Relaxed structures from a DFT study of the intrinsic stacking fault on (111) in a random zinc-blende In0.5Al0.5P alloy

They can include metastable forms and reference structures, such as a clean host or a free molecule. Learned potentials proposed many of the starting structures, and made any amorphous part.

The alloy (36 Al, 36 In and 72 P atoms), relaxed in r2SCAN:
144
Lattice="12.0593 -6.9624 0 0 13.9249 0 0 -2.3208 19.7142" pbc="T T T"
In 10.029 -5.813 0.349
Al 4.1 -2.303 0.361
In 7.98 -2.321 0.375
Al 2.118 1.178 0.381
Al 6.01 1.156 0.411
In 0.041 4.63 0.381
Al 4.041 4.631 0.446
Al 7.949 4.622 0.434
In 12.052 4.638 0.414
Al 6.009 8.074 0.426
In 9.952 1.213 0.476
In 2.047 8.111 0.464
P 4.211 -2.286 2.736
P 2.056 1.194 2.746
P 6.165 1.097 2.803
P 7.871 4.54 2.825
P 3.967 4.796 2.84
P 6.047 7.993 2.801
P 10.062 -5.824 2.863
P 8.113 -2.211 2.934
P 12.038 4.478 2.947
P 0.003 4.821 2.929
P 10.001 1.179 3.035
P 1.864 8.109 2.996
In 2.074 -1.195 3.616
Al 6.109 -1.144 3.617
In 4.113 2.37 3.648
In 8.029 -4.634 3.735
Al 10.075 -1.105 3.748
Al 8.015 2.316 3.695
In 0.021 2.399 3.676
In 9.953 5.717 3.71
Al 5.986 5.775 3.675
Al 2 5.867 3.718
In 4.027 9.264 3.662
Al 11.981 2.27 3.782
P 6.066 -1.207 5.98
P 2.017 -1.177 6.148
P 10.176 -1.22 6.14
P 8.001 2.432 6.088
P 6.003 5.813 6.117
P 2.036 5.97 6.104
P 11.986 -4.562 6.202
P 11.884 2.273 6.17
P 4.15 2.424 6.19
P 9.871 5.715 6.244
P 4.047 9.174 6.187
P 8.169 -4.753 6.271
In 11.974 -6.976 6.932
In 8.073 0.014 6.932
Al 0.026 6.975 6.927
Al 4.045 6.953 6.949
In 6.086 -3.523 7.031
Al 10.047 -3.466 6.979
In 4.087 0.015 6.986
Al 6.085 3.549 6.96
Al 9.957 3.467 6.969
In 2.029 3.579 6.977
Al 7.963 6.908 7.003
In 1.965 10.361 7.024
P 0.142 7.058 9.306
P 12.018 -6.944 9.436
P 9.92 -3.396 9.353
P 6.142 3.393 9.358
P 9.917 3.548 9.354
P 7.866 6.883 9.394
P 4.041 7.08 9.353
P 4.172 -0.096 9.525
P 7.941 -0.09 9.489
P 2.03 3.51 9.495
P 6.052 -3.519 9.578
P 2.129 10.39 9.572
In 10.056 1.153 10.19
Al 7.983 4.641 10.229
Al 6.001 8.106 10.246
In 9.931 -5.785 10.279
Al 4.096 -2.362 10.275
Al 8.001 -2.342 10.262
In 12.004 -2.256 10.294
In 2.057 1.112 10.274
Al 6.067 1.153 10.254
In 12.042 4.621 10.29
In 4.123 4.691 10.257
Al 2.075 8.105 10.253
P 8.132 -2.397 12.641
P 4.077 -2.326 12.626
P 6.052 1.298 12.644
P 7.953 4.727 12.648
P 6.029 7.985 12.649
P 10.2 1.139 12.719
P 2.04 7.945 12.674
P 9.994 -5.794 12.848
P 1.876 1.114 12.792
P 4.111 4.683 12.804
P 12.049 4.786 12.827
P 11.919 -2.266 12.853
In 8.085 -0.006 13.534
Al 6.062 3.525 13.483
Al 4.068 6.94 13.513
Al 8.002 6.965 13.535
In 2.04 10.395 13.512
Al 11.991 -6.9 13.613
In 6.068 -3.559 13.577
Al 10 -3.502 13.574
In 4.021 0.02 13.583
In 1.991 3.501 13.584
In 10.005 3.51 13.569
Al 0.023 6.962 13.561
P 6.051 3.415 15.851
P 4.159 7.024 15.901
P 12.027 -6.801 16.008
P 9.876 -3.525 15.963
P 11.985 0.096 15.952
P 8.022 7.069 15.951
P 2.167 10.526 16.046
P 3.922 -0.086 16.13
P 8.12 -0.094 16.089
P 2 3.37 16.119
P 10.055 3.383 16.101
P 6.024 -3.481 16.151
Al 10.003 -5.765 16.748
Al 8.003 -2.345 16.84
In 11.966 -2.316 16.777
Al 10.018 1.135 16.85
In 4.067 4.647 16.828
In 8.005 4.665 16.844
In 2.067 8.135 16.831
Al 6.055 8.136 16.832
In 0.048 11.662 16.828
Al 4.073 -2.324 16.919
Al 2 1.126 16.882
In 6.025 1.109 16.911
P 10.028 -5.782 19.122
P 7.902 -2.257 19.212
P 9.908 1.259 19.236
P 5.931 7.994 19.237
P 4.066 -2.33 19.323
P 12.014 -2.261 19.292
P 2.153 1.107 19.279
P 0.153 -2.235 19.356
P 4.123 4.549 19.377
P 7.906 4.559 19.381
P 2.145 8.179 19.36
P 5.995 1.135 19.464

The alloy (36 Al, 36 In and 72 P atoms), relaxed in r2SCAN:
144
Lattice="12.0593 -6.9624 0 0 13.9249 0 2.0099 1.1604 19.7156" pbc="T T T"
In 10.022 8.107 0.341
Al 4.094 -2.304 0.359
In 7.978 -2.325 0.376
Al 2.118 1.187 0.38
Al 6.015 1.154 0.41
In 0.049 4.629 0.388
Al 7.953 4.623 0.435
In 12.058 4.639 0.41
Al 6.011 8.069 0.422
In 9.953 1.209 0.473
Al 4.04 4.63 0.455
In 2.05 8.119 0.463
P 2.055 1.199 2.744
P 4.204 11.637 2.736
P 6.168 1.093 2.8
P 7.873 4.541 2.828
P 3.965 4.791 2.849
P 6.05 7.988 2.797
P 8.11 -2.213 2.936
P 12.066 -2.146 2.935
P 12.039 4.477 2.945
P 10.051 8.094 2.855
P 10.003 1.177 3.031
P 1.866 8.11 2.992
Al 6.103 -1.146 3.616
In 2.069 12.737 3.613
In 12.068 -4.574 3.67
Al 10.077 -1.107 3.741
Al 8.015 2.315 3.69
In 4.118 2.361 3.651
In 9.958 5.717 3.72
Al 5.984 5.773 3.68
Al 2.001 5.871 3.722
In 4.033 9.259 3.655
In 8.026 9.291 3.739
Al 11.982 2.268 3.777
P 6.059 -1.197 5.981
P 10.184 -1.217 6.13
P 8.002 2.433 6.081
P 5.999 5.816 6.124
P 2.04 5.981 6.106
P 2.01 12.759 6.146
P 11.971 -4.569 6.195
P 11.891 2.274 6.165
P 4.155 2.411 6.193
P 4.061 9.17 6.179
P 9.88 5.722 6.258
P 8.164 9.181 6.277
In 8.081 0.01 6.915
Al 12.086 0.017 6.934
In 2.021 3.575 6.924
Al 10.044 -3.455 6.98
In 4.078 0.002 7.015
Al 6.085 3.548 6.959
Al 9.959 3.463 6.957
Al 7.961 6.912 7.002
Al 4.045 6.96 6.973
In 11.979 6.956 6.977
In 1.982 10.366 6.99
In 6.081 10.417 7.036
P 12.194 0.099 9.318
P 9.917 3.529 9.337
P 9.92 -3.375 9.356
P 6.14 3.39 9.358
P 2.013 3.505 9.428
P 7.857 6.889 9.389
P 4.029 7.09 9.389
P 7.95 -0.105 9.465
P 12.032 6.983 9.493
P 2.152 10.395 9.526
P 4.156 -0.117 9.563
P 6.042 10.425 9.584
Al 6.079 1.132 10.213
In 10.041 1.142 10.211
Al 7.995 4.639 10.205
In 12.058 4.581 10.24
In 4.09 4.671 10.218
Al 7.996 -2.34 10.281
In 12.024 -2.262 10.295
In 2.072 1.155 10.318
Al 2.046 8.143 10.263
Al 6.002 8.13 10.251
In 9.92 8.16 10.259
Al 4.082 11.54 10.347
P 6.099 1.172 12.578
P 8.058 4.766 12.607
P 8.052 -2.447 12.677
P 10.144 1.084 12.748
P 3.901 4.602 12.746
P 1.885 8.154 12.686
P 6.097 8.15 12.654
P 4.045 11.448 12.742
P 2.015 1.315 12.849
P 12.182 4.606 12.761
P 9.941 8.221 12.819
P 12.015 -2.312 12.859
In 4.075 -0.018 13.53
In 3.998 6.991 13.54
Al 8.018 6.992 13.47
Al 2.022 10.406 13.531
Al 6.082 10.394 13.484
Al 10.017 -3.448 13.591
In 8.058 -0.07 13.599
Al 12.052 -0.02 13.564
In 6.032 3.504 13.567
In 10.069 3.484 13.576
Al 1.962 3.557 13.608
In 12.033 6.988 13.591
P 8.035 6.886 15.842
P 1.929 10.518 15.929
P 6.179 10.483 15.88
P 10.041 -3.359 15.993
P 11.906 -0.038 15.957
P 1.988 3.648 16.005
P 4.186 0.081 16.059
P 5.927 3.39 16.117
P 10.117 3.396 16.121
P 4.009 6.856 16.08
P 12.078 6.86 16.122
P 8.027 0 16.169
Al 8.057 -2.311 16.841
Al 12.03 -2.271 16.761
Al 10.019 1.133 16.836
In 2.068 1.224 16.835
In 1.928 8.123 16.788
In 6.067 8.121 16.835
In 10.006 8.137 16.823
In 4.079 11.597 16.8
Al 6.082 1.161 16.933
Al 4.015 4.615 16.87
In 8.016 4.593 16.925
Al 12.034 4.61 16.854
P 12.046 -2.298 19.133
P 9.916 1.218 19.21
P 11.923 4.738 19.24
P 7.935 11.472 19.244
P 6.076 1.155 19.333
P 4.168 4.595 19.27
P 1.971 8.18 19.299
P 4.155 11.66 19.338
P 2.165 1.251 19.362
P 6.129 8.027 19.381
P 9.912 8.035 19.366
P 8.004 4.617 19.475

The alloy (36 Al, 36 In and 72 P atoms), relaxed in r2SCAN:
144
Lattice="12.0593 -6.9624 0 0 13.9249 0 -2.0099 1.1604 19.7144" pbc="T T T"
Al 4.098 -2.306 0.354
In 7.98 -2.322 0.374
Al 2.112 1.185 0.379
Al 6.014 1.16 0.403
In 0.037 4.633 0.391
Al 7.946 4.628 0.438
Al 6.014 8.071 0.425
In 10.021 8.117 0.354
In -0.002 11.607 0.413
In 9.957 1.214 0.473
Al 4.04 4.627 0.455
In 2.04 8.114 0.461
P 4.21 -2.288 2.73
P 2.053 1.198 2.745
P 6.171 1.094 2.794
P 7.873 4.542 2.829
P 6.051 7.985 2.8
P 8.118 -2.216 2.932
P 0.005 4.815 2.94
P 3.966 4.792 2.851
P 10.058 8.099 2.867
P -0.021 11.442 2.947
P 10.005 1.179 3.031
P 1.867 8.108 2.991
In 2.073 -1.19 3.608
Al 6.112 -1.148 3.606
In 4.119 2.361 3.644
Al 10.079 -1.103 3.746
Al 8.015 2.314 3.689
In 0.015 2.39 3.692
In 9.955 5.72 3.721
Al 5.986 5.77 3.683
Al 1.997 5.871 3.726
In 4.033 9.262 3.654
In 8.024 9.289 3.74
Al -0.073 9.231 3.773
P 6.074 -1.204 5.969
P 2.011 -1.161 6.139
P 10.183 -1.213 6.137
P 8 2.431 6.082
P 6 5.809 6.126
P 2.028 5.984 6.114
P -0.087 2.392 6.222
P 4.155 2.412 6.184
P -0.165 9.238 6.157
P 4.055 9.179 6.179
P 9.868 5.72 6.26
P 8.157 9.172 6.275
In 8.082 0.013 6.925
Al 9.965 3.458 6.944
In 2.032 3.579 6.939
In 6.083 -3.509 7.039
Al 10.028 -3.455 6.973
In 4.094 0 6.983
Al 6.083 3.54 6.968
Al 7.953 6.91 7.022
Al 0.018 6.993 6.954
Al 4.046 6.96 6.95
In 1.975 10.377 6.994
In -0.087 13.903 6.98
P 9.888 -3.372 9.341
P 9.938 3.522 9.316
P 0.121 7.088 9.349
P 6.144 3.378 9.372
P 2.043 3.507 9.448
P 7.853 6.887 9.42
P 4.042 7.09 9.35
P 4.187 -0.126 9.521
P 7.955 -0.098 9.477
P 2.145 10.409 9.532
P -0.031 13.914 9.498
P 6.051 10.428 9.588
In 2.095 1.12 10.24
Al 6.08 1.118 10.246
Al 8.021 4.615 10.185
In -0.05 4.691 10.219
In 4.119 4.695 10.24
Al 2.083 8.146 10.235
In 9.931 8.168 10.248
Al 7.986 -2.322 10.316
In 10.017 1.168 10.272
Al 5.984 8.139 10.261
In -0.012 11.523 10.308
Al 4.088 11.55 10.326
P 6.125 1.098 12.633
P 8.188 4.611 12.57
P 2.09 8.144 12.647
P 8.006 -2.317 12.733
P 2.075 1.15 12.75
P -0.145 4.606 12.748
P 5.935 8.197 12.671
P 4.024 11.475 12.71
P 10.028 -5.641 12.796
P 9.931 1.205 12.835
P 4.059 4.771 12.78
P 0.012 11.43 12.858
Al 6.021 -3.476 13.518
Al 8.003 -0.033 13.525
Al 4.025 7.024 13.485
In 8 6.963 13.528
Al 2.065 10.376 13.518
Al 9.976 -3.405 13.59
In 4.087 -0.071 13.627
In 1.986 3.517 13.607
In 6.121 3.477 13.551
Al 10.026 3.471 13.561
In 0.002 6.985 13.57
In 0.003 13.904 13.561
P 6.032 -3.371 15.938
P 7.864 -0.055 15.925
P 4.023 6.919 15.853
P 2.156 10.483 15.906
P 10.017 -3.316 15.99
P 9.941 3.571 15.952
P 0.142 0.089 16.086
P 6.119 3.385 16.102
P 8.045 6.848 16.07
P -0.004 6.855 16.105
P 4.019 -0.003 16.189
P 1.898 3.403 16.151
Al 8 -2.281 16.744
In 10.076 -5.738 16.832
Al 4.055 -2.321 16.831
Al 6.006 1.129 16.843
In 9.947 1.154 16.76
In 6.003 8.146 16.822
In 0.046 11.602 16.807
Al 2.057 1.163 16.932
Al -0.019 4.615 16.887
In 4.013 4.601 16.896
Al 8.001 4.619 16.872
In 2.049 8.126 16.861
P 8.021 -2.297 19.119
P 5.9 1.224 19.213
P 3.923 11.469 19.237
P 2.054 1.155 19.333
P 10.002 1.216 19.28
P 0.136 4.596 19.283
P 7.898 4.749 19.251
P 0.132 11.658 19.344
P -1.867 1.255 19.359
P 2.109 8.028 19.398
P 5.898 8.041 19.365
P 3.986 4.621 19.457

The alloy (36 Al, 36 In and 72 P atoms), relaxed in r2SCAN:
144
Lattice="12.0593 -6.9624 0 0 13.9249 0 2.0099 1.1604 19.714" pbc="T T T"
Al 4.107 -2.3 0.365
In 7.989 -2.311 0.392
Al 6.017 1.147 0.403
Al 2.118 1.187 0.356
In 0.067 4.636 0.386
Al 7.938 4.621 0.43
In 12.041 4.628 0.414
Al 6.012 8.075 0.399
In 10.023 8.107 0.379
In 9.959 1.199 0.459
Al 4.044 4.639 0.461
In 2.062 8.122 0.484
P 2.055 1.201 2.723
P 4.212 11.644 2.74
P 6.169 1.089 2.795
P 7.869 4.543 2.824
P 6.047 7.99 2.779
P 8.114 -2.208 2.949
P 12.075 -2.143 2.937
P 12.032 4.476 2.948
P 3.968 4.799 2.852
P 10.058 8.094 2.888
P 10.006 1.175 3.018
P 1.874 8.112 3.011
Al 6.107 -1.143 3.63
In 4.115 2.363 3.635
In 2.067 12.74 3.599
In 12.083 -4.569 3.681
Al 10.085 -1.103 3.744
Al 8.017 2.313 3.677
In 9.951 5.711 3.732
Al 5.987 5.78 3.678
Al 2.005 5.871 3.736
In 4.043 9.268 3.661
In 8.019 9.29 3.737
Al 11.981 2.268 3.778
P 6.062 -1.201 5.996
P 10.186 -1.214 6.134
P 7.999 2.427 6.065
P 5.998 5.82 6.12
P 2.04 5.978 6.123
P 2.005 12.762 6.13
P 11.983 -4.569 6.208
P 11.884 2.274 6.165
P 4.146 2.413 6.176
P 4.066 9.182 6.184
P 9.87 5.714 6.271
P 8.159 9.177 6.274
In 8.083 0.014 6.925
Al 12.087 0.022 6.942
Al 6.081 3.545 6.932
Al 10.043 -3.459 6.963
In 4.071 0.008 6.997
Al 9.946 3.452 6.962
In 2.03 3.575 6.963
Al 7.956 6.913 7.013
In 11.975 6.948 6.974
Al 4.049 6.97 6.967
In 1.976 10.371 6.98
In 6.089 10.415 7.065
P 9.919 -3.382 9.33
P 12.202 0.11 9.327
P 6.135 3.385 9.321
P 9.896 3.51 9.343
P 7.858 6.894 9.406
P 4.044 7.112 9.377
P 4.145 -0.104 9.542
P 7.957 -0.089 9.479
P 2.036 3.506 9.477
P 12.028 6.961 9.491
P 2.15 10.407 9.516
P 6.062 10.43 9.62
Al 6.061 1.138 10.195
Al 7.971 4.633 10.191
In 12.039 4.555 10.231
In 4.128 4.701 10.204
Al 8.023 -2.321 10.283
In 12.011 -2.261 10.259
In 2.056 1.135 10.326
In 10.054 1.136 10.253
Al 6.008 8.13 10.285
Al 2.066 8.156 10.25
In 9.932 8.16 10.251
Al 4.084 11.561 10.312
P 6.033 1.151 12.551
P 7.91 4.696 12.583
P 8.19 -2.371 12.668
P 11.984 4.47 12.748
P 4.132 4.743 12.729
P 6.051 8.137 12.702
P 2.01 8.223 12.666
P 4.031 11.493 12.679
P 11.968 -2.349 12.803
P 10.171 1.046 12.802
P 10.011 8.252 12.803
P 1.881 1.219 12.855
In 6.097 -1.193 13.509
In 8.063 2.316 13.521
In 9.988 5.81 13.519
Al 6.044 5.859 13.507
Al 4.037 9.249 13.451
Al 8.016 9.329 13.512
Al 11.991 -4.59 13.581
Al 10.059 -1.201 13.611
Al 12.063 2.265 13.566
In 4.054 2.356 13.579
In 2.011 5.828 13.566
In 1.96 12.693 13.577
P 3.996 9.276 15.83
P 5.959 5.735 15.899
P 8.007 9.444 15.899
P 12.056 -4.51 15.96
P 10.059 -1.157 16.03
P 11.91 2.354 15.964
P 6.159 -1.071 16.069
P 8.04 2.191 16.07
P 4.197 2.349 16.121
P 2.035 5.654 16.113
P 10.078 5.748 16.05
P 1.886 12.688 16.114
Al 8.07 -2.285 16.833
Al 12.041 -2.296 16.796
Al 10.024 1.129 16.794
In 2.037 1.199 16.839
Al 11.983 4.6 16.848
In 1.953 8.116 16.775
In 6.028 8.115 16.801
In 10.016 8.162 16.823
In 4.071 11.607 16.833
Al 6.097 1.152 16.914
Al 4.075 4.617 16.851
In 7.998 4.585 16.917
P 12.052 -2.302 19.171
P 9.916 1.22 19.183
P 11.899 4.733 19.24
P 7.953 11.487 19.243
P 6.08 1.149 19.322
P 4.192 4.606 19.261
P 1.994 8.19 19.292
P 2.152 1.242 19.369
P 6.122 8.028 19.357
P 9.923 8.04 19.369
P 4.158 11.666 19.37
P 7.99 4.608 19.473

The alloy (36 Al, 36 In and 72 P atoms), relaxed in r2SCAN:
144
Lattice="12.0593 -6.9624 0 0 13.9249 0 -2.0099 1.1604 19.7151" pbc="T T T"
Al 4.098 -2.296 0.355
In 7.996 -2.328 0.395
Al 2.105 1.185 0.357
Al 6.003 1.156 0.406
In 0.064 4.627 0.406
Al 4.043 4.629 0.437
Al 7.936 4.627 0.444
Al 6.023 8.071 0.413
In 10.025 8.098 0.361
In -0.026 11.604 0.412
In 9.967 1.204 0.453
In 2.048 8.122 0.485
P 4.211 -2.279 2.733
P 2.047 1.199 2.723
P 6.161 1.092 2.797
P 7.865 4.543 2.832
P 3.965 4.794 2.837
P 6.054 7.985 2.789
P 0.013 4.817 2.95
P 10.057 8.088 2.874
P -0.033 11.442 2.947
P 8.117 -2.213 2.951
P 10.006 1.177 3.016
P 1.869 8.114 3.011
In 2.066 -1.187 3.596
Al 6.109 -1.144 3.623
In 4.108 2.363 3.633
Al 10.083 -1.101 3.749
Al 8.015 2.31 3.679
In 0.017 2.388 3.684
In 9.947 5.711 3.736
Al 5.981 5.774 3.681
Al 2.007 5.871 3.733
In 4.042 9.268 3.653
In 8.025 9.287 3.74
Al -0.082 9.233 3.779
P 6.07 -1.203 5.99
P 10.187 -1.213 6.139
P 8.003 2.427 6.072
P 6 5.816 6.122
P 2.043 5.982 6.12
P 2.006 12.764 6.126
P -0.075 2.393 6.211
P 4.148 2.413 6.172
P -0.174 9.237 6.166
P 4.065 9.181 6.179
P 9.866 5.711 6.273
P 8.164 9.175 6.274
In 8.084 0.014 6.932
Al 6.08 3.541 6.938
Al 0.028 6.986 6.946
Al 10.042 -3.46 6.969
In 4.078 0.006 6.986
Al 9.952 3.451 6.971
In 2.035 3.579 6.953
Al 7.956 6.915 7.018
Al 4.053 6.968 6.965
In 1.975 10.375 6.976
In -0.089 13.906 6.966
In 6.091 -3.513 7.056
P 9.909 -3.384 9.336
P 6.133 3.381 9.329
P 0.137 7.073 9.335
P 9.907 3.51 9.355
P 7.858 6.901 9.412
P 4.05 7.104 9.373
P 4.148 -0.105 9.529
P 7.953 -0.089 9.488
P 2.045 3.513 9.464
P 2.139 10.414 9.51
P -0.044 13.922 9.48
P 6.058 -3.498 9.61
Al 6.059 1.133 10.21
Al 7.974 4.635 10.176
In -0.047 4.689 10.243
In 4.133 4.699 10.228
Al 2.078 8.158 10.229
Al 8.011 -2.323 10.289
In 2.052 1.133 10.276
In 10.047 1.135 10.273
Al 6.003 8.134 10.293
In 9.934 8.162 10.272
In -0.018 11.532 10.267
Al 4.082 11.559 10.291
P 6.026 1.139 12.573
P 7.916 4.706 12.556
P 2.041 8.229 12.633
P 8.171 -2.374 12.676
P 6.044 8.146 12.716
P 4.033 11.492 12.652
P 10.024 -5.672 12.832
P 10.163 1.049 12.83
P 1.871 1.214 12.791
P -0.085 4.589 12.783
P 4.135 4.737 12.761
P -0.055 11.462 12.795
Al 8.019 -4.6 13.526
In 6.071 -1.208 13.544
In 8.041 2.345 13.525
In 1.993 5.843 13.53
Al 6.062 5.863 13.503
Al 0.044 9.22 13.517
Al 4.037 9.275 13.476
Al 10.068 -1.232 13.584
In 4.014 2.331 13.569
Al -0.034 2.359 13.6
In 9.971 5.809 13.55
In 2.01 12.728 13.587
P 8.024 -4.5 15.914
P 6.094 5.759 15.893
P -0.003 9.268 15.883
P 4.007 9.432 15.872
P 10.06 -1.318 15.983
P 0.158 2.355 15.993
P 2.145 -1.085 16.127
P 6.053 -1.144 16.121
P 4.032 2.181 16.105
P 7.876 2.377 16.079
P 1.927 5.739 16.061
P 9.912 5.736 16.091
In 10.072 -5.747 16.798
Al 8.038 -2.298 16.786
In 9.994 1.126 16.759
Al 0.009 4.595 16.842
In 6.009 8.141 16.789
In 0.031 11.613 16.844
Al 4.064 -2.305 16.851
Al 5.999 1.135 16.863
Al 2.052 1.165 16.893
In 4.035 4.595 16.891
Al 7.951 4.639 16.856
In 2.034 8.139 16.855
P 8.046 -2.308 19.162
P 5.89 1.216 19.234
P 7.869 4.748 19.245
P -1.867 1.245 19.334
P 2.044 1.16 19.309
P 10.033 1.206 19.283
P 0.15 4.594 19.253
P 5.904 8.032 19.343
P 3.932 11.476 19.258
P 2.106 8.038 19.396
P 0.124 11.667 19.379
P 3.988 4.613 19.457

The alloy (36 Al, 36 In and 72 P atoms), relaxed in r2SCAN:
144
Lattice="12.0593 -6.9624 0 0 13.9249 0 0 -2.3208 19.7118" pbc="T T T"
Al 2.118 1.174 0.346
In 10.031 -5.812 0.359
Al 4.109 -2.292 0.364
In 7.98 -2.311 0.386
Al 6.012 1.14 0.402
In 0.053 4.634 0.418
Al 7.948 4.612 0.439
In 12.035 4.628 0.435
Al 6.014 8.09 0.42
In 9.955 1.207 0.451
Al 4.042 4.631 0.459
In 2.049 8.135 0.455
P 4.215 -2.284 2.739
P 2.058 1.195 2.717
P 6.166 1.085 2.796
P 7.872 4.537 2.831
P 6.052 7.997 2.795
P 10.065 -5.829 2.874
P 8.114 -2.21 2.944
P 3.968 4.794 2.852
P 10.002 1.176 3.014
P 12.029 4.473 2.962
P 0.014 4.815 2.96
P 1.867 8.114 2.992
In 2.07 -1.187 3.597
Al 6.109 -1.146 3.628
In 4.114 2.361 3.639
In 8.03 -4.634 3.738
Al 10.08 -1.101 3.747
Al 8.015 2.308 3.684
In 0.028 2.384 3.687
In 9.949 5.716 3.731
Al 5.988 5.779 3.677
Al 2.008 5.877 3.731
In 4.034 9.265 3.659
Al 11.977 2.262 3.781
P 6.066 -1.199 5.992
P 2.005 -1.159 6.126
P 10.186 -1.209 6.138
P 8.001 2.426 6.076
P 5.999 5.819 6.121
P 2.044 5.985 6.119
P 11.988 -4.571 6.215
P 11.881 2.269 6.169
P 4.147 2.416 6.18
P 4.06 9.185 6.182
P 8.166 -4.746 6.274
P 9.865 5.716 6.267
In 8.082 0.012 6.936
Al 6.082 3.543 6.94
In 11.969 -6.984 6.972
In 6.09 -3.511 7.048
Al 10.047 -3.456 6.964
In 4.075 0.008 6.992
Al 9.95 3.457 6.968
In 2.032 3.584 6.964
Al 7.954 6.916 7.013
Al 0.033 6.981 6.951
Al 4.052 6.972 6.968
In 1.968 10.376 6.973
P 9.917 -3.379 9.331
P 6.14 3.378 9.332
P 0.153 7.057 9.34
P 9.905 3.518 9.352
P 7.852 6.896 9.406
P 4.048 7.108 9.379
P 12.01 -6.976 9.486
P 4.146 -0.11 9.535
P 7.953 -0.099 9.491
P 2.04 3.515 9.48
P 2.133 10.411 9.506
P 6.057 -3.497 9.599
In 9.923 -5.76 10.247
Al 6.059 1.128 10.211
In 10.058 1.134 10.229
Al 7.974 4.637 10.194
In 4.14 4.699 10.22
Al 2.078 8.166 10.247
Al 4.076 -2.376 10.285
Al 8.015 -2.337 10.289
In 12.007 -2.279 10.286
In 2.046 1.128 10.275
In 12.04 4.559 10.283
Al 6.006 8.141 10.283
P 4.022 -2.452 12.642
P 6.026 1.139 12.574
P 7.918 4.713 12.584
P 8.171 -2.398 12.677
P 4.15 4.745 12.748
P 6.053 8.162 12.702
P 2.042 8.253 12.66
P 10.003 -5.662 12.795
P 11.958 -2.373 12.841
P 10.181 1.048 12.77
P 1.86 1.209 12.789
P 12.005 4.484 12.816
In 6.065 -1.227 13.496
In 4.007 2.336 13.544
In 8.076 2.321 13.484
In 9.989 5.837 13.539
In 2.009 5.854 13.505
Al 6.06 5.899 13.504
Al 4.062 9.269 13.508
Al 8.018 -4.617 13.571
Al 11.995 -4.638 13.602
In 2.015 -1.205 13.586
Al 10.028 -1.194 13.577
Al 0.02 9.206 13.559
P 11.948 2.239 15.948
P 6.04 5.962 15.893
P 4.146 9.364 15.927
P 8.044 -4.62 15.999
P 6.032 -1.294 16.049
P 9.874 -1.114 15.969
P 0.009 2.168 15.995
P 8.079 2.279 16.024
P 1.99 5.809 16.025
P 2.181 -1.137 16.123
P 3.944 2.25 16.073
P 10.047 5.927 16.074
Al 10.03 -5.753 16.784
In 11.963 -2.354 16.772
Al 8.002 -2.348 16.798
Al 9.994 1.14 16.807
In 2.06 8.187 16.831
Al 6.055 8.17 16.79
In 0.04 11.6 16.827
Al 4.088 -2.352 16.868
Al 2.02 1.127 16.871
In 6.022 1.084 16.932
In 4.062 4.656 16.857
In 8.007 4.667 16.866
P 10.041 -5.768 19.162
P 7.903 -2.26 19.183
P 9.901 1.26 19.21
P 5.934 8.012 19.214
P 4.073 -2.339 19.289
P 12.027 -2.27 19.292
P 2.155 1.12 19.276
P 0.144 -2.257 19.358
P 4.124 4.554 19.401
P 7.908 4.554 19.401
P 2.144 8.214 19.366
P 5.992 1.12 19.485
